Relaxed structures: Fm-3m LaSe(100) on Im-3m Cr(100)

1 cell of LaSe(100) on 2 of Cr(100), with [01-1] along [011]; the film is strained by −3.0% and −3.0% in the plane and +0.8% along its normal. The learned potential PET-MAD placed the film on the substrate, for up to three pairs of terminations. DFT then relaxed up to 6 Å on each side of the interface, with the rest of the substrate held and the rest of the film rigid, and the same atoms of each slab alone.

The interface (16 Cr, 4 La and 4 Se atoms), relaxed in r2SCAN+rVV10:
24
Lattice="2.9508 2.9508 0 -2.9508 2.9508 0 0 0 35.84" pbc="T T F"
Cr -1.475 1.475 6.934
Cr 1.475 1.475 6.934
Cr 0 0 8.41
Cr 0 2.951 8.41
Cr -1.475 1.475 9.885
Cr 1.475 1.475 9.885
Cr 0 0 11.361
Cr 0 2.951 11.361
Cr -1.475 1.475 12.831
Cr 1.475 1.475 12.843
Cr -2.951 2.95 14.315
Cr 0 2.951 14.315
Cr -1.474 1.475 15.786
Cr 1.474 1.474 15.826
Cr 0.003 0.004 17.271
Cr -0.001 2.946 17.271
Se -1.475 1.476 19.45
La 1.475 1.475 19.908
La -1.474 1.474 22.681
Se -1.474 4.425 22.883
Se -1.473 1.474 25.808
La -1.472 4.425 25.863
La -1.477 1.48 28.725
Se 1.475 1.48 29.067

The strained slab of Fm-3m LaSe(100) alone (4 La and 4 Se atoms), relaxed in r2SCAN+rVV10:
8
Lattice="2.9508 2.9508 0 -2.9508 2.9508 0 0 0 23.04" pbc="T T F"
Se -1.471 1.48 6.764
La 1.48 1.48 7.144
La -1.47 1.476 9.978
Se -1.47 4.427 10.059
Se -1.467 1.473 13.01
La -1.466 4.424 13.065
La -1.47 1.479 15.927
Se -1.47 4.43 16.269
